Relaxed crystal structures

Ca5Si2N6 (C2/c), relaxed in r2SCAN:
{"group": "C2/c", "cell": {"a": 9.788, "b": 6.029, "c": 12.696, "beta": 100.24}, "sites": [["Ca", "4e", 0, 0.119, 0.25], ["Ca", "8f", 0.0646, 0.2399, 0.9989], ["Ca", "8f", 0.1534, 0.4142, 0.7163], ["Si", "8f", 0.2233, 0.3699, 0.4241], ["N", "8f", 0.0584, 0.4566, 0.3727], ["N", "8f", 0.151, 0.0419, 0.6478], ["N", "8f", 0.2242, 0.0688, 0.4376]]}

CaCN2 (Pnma), relaxed in r2SCAN:
{"group": "Pnma", "cell": {"a": 11.82, "b": 3.679, "c": 5.164}, "sites": [["Ca", "4c", 0.1302, 0.25, 0.0936], ["C", "4c", 0.1219, 0.75, 0.5962], ["N", "4c", 0.1765, 0.75, 0.3933], ["N", "4c", 0.0711, 0.75, 0.8032]]}

CaSiN2 (I-42d), relaxed in r2SCAN:
{"group": "I-42d", "cell": {"a": 5.231, "c": 7.007}, "sites": [["Si", "4a", 0, 0, 0], ["Ca", "4b", 0, 0, 0.5], ["N", "8d", 0.1465, 0.25, 0.125]]}

CaSiN2 (P212121), relaxed in r2SCAN:
{"group": "P2_12_12_1", "cell": {"a": 5.213, "b": 5.227, "c": 7.007}, "sites": [["Ca", "4a", 0.0298, 0.2491, 0.3749], ["Si", "4a", 0.0012, 0.7655, 0.6248], ["N", "4a", 0.1444, 0.0346, 0.731], ["N", "4a", 0.2368, 0.3931, 0.022]]}

Ca2GeSiN4 (I-4), relaxed in r2SCAN:
{"group": "I-4", "cell": {"a": 5.327, "c": 7.068}, "sites": [["Si", "2a", 0, 0, 0], ["Ge", "2c", 0, 0.5, 0.25], ["Ca", "2b", 0, 0, 0.5], ["Ca", "2d", 0, 0.5, 0.75], ["N", "8g", 0.1591, 0.2401, 0.1205]]}

Ca2PN3 (Cmce), relaxed in r2SCAN:
{"group": "Cmce", "cell": {"a": 5.188, "b": 10.301, "c": 11.25}, "sites": [["Ca", "8f", 0, 0.1377, 0.0741], ["Ca", "8f", 0, 0.4476, 0.1424], ["P", "8f", 0, 0.7555, 0.1651], ["N", "8f", 0, 0.9112, 0.1403], ["N", "8f", 0, 0.6603, 0.0504], ["N", "8e", 0.25, 0.7113, 0.25]]}

CaSiN2 (Pna21), relaxed in r2SCAN:
{"group": "Pna2_1", "cell": {"a": 5.265, "b": 7.29, "c": 5.165}, "sites": [["Si", "4a", 0.0567, 0.1256, 0], ["Ca", "4a", 0.065, 0.6212, -0.028], ["N", "4a", 0.0138, 0.0727, 0.3272], ["N", "4a", 0.1233, 0.6776, 0.4376]]}
